Relaxed crystal structures

CdSnTe2 (R3m), relaxed in HSE06+D3:
{"group": "R3m", "cell": {"a": 4.39, "c": 23.738}, "sites": [["Cd", "3a", 0, 0, 0], ["Sn", "3a", 0, 0, 0.8498], ["Te", "3a", 0, 0, 0.117], ["Te", "3a", 0, 0, 0.6152]]}

MgCdTe2 (R3m), relaxed in HSE06+D3:
{"group": "R3m", "cell": {"a": 4.534, "c": 22.14}, "sites": [["Cd", "3a", 0, 0, 0], ["Mg", "3a", 0, 0, 0.4985], ["Te", "3a", 0, 0, 0.1263], ["Te", "3a", 0, 0, 0.6228]]}

CdAlSbTe (R3m), relaxed in HSE06+D3:
{"group": "R3m", "cell": {"a": 4.506, "c": 21.355}, "sites": [["Cd", "3a", 0, 0, 0], ["Al", "3a", 0, 0, 0.5195], ["Te", "3a", 0, 0, 0.1383], ["Sb", "3a", 0, 0, 0.638]]}

CdZnTe2 (Pna21), relaxed in HSE06+D3:
{"group": "Pna2_1", "cell": {"a": 7.599, "b": 8.819, "c": 7.249}, "sites": [["Zn", "4a", 0.0796, 0.1258, 0], ["Cd", "4a", 0.0861, 0.624, 0.001], ["Te", "4a", 0.0721, 0.1148, 0.3615], ["Te", "4a", 0.0936, 0.6352, 0.3856]]}
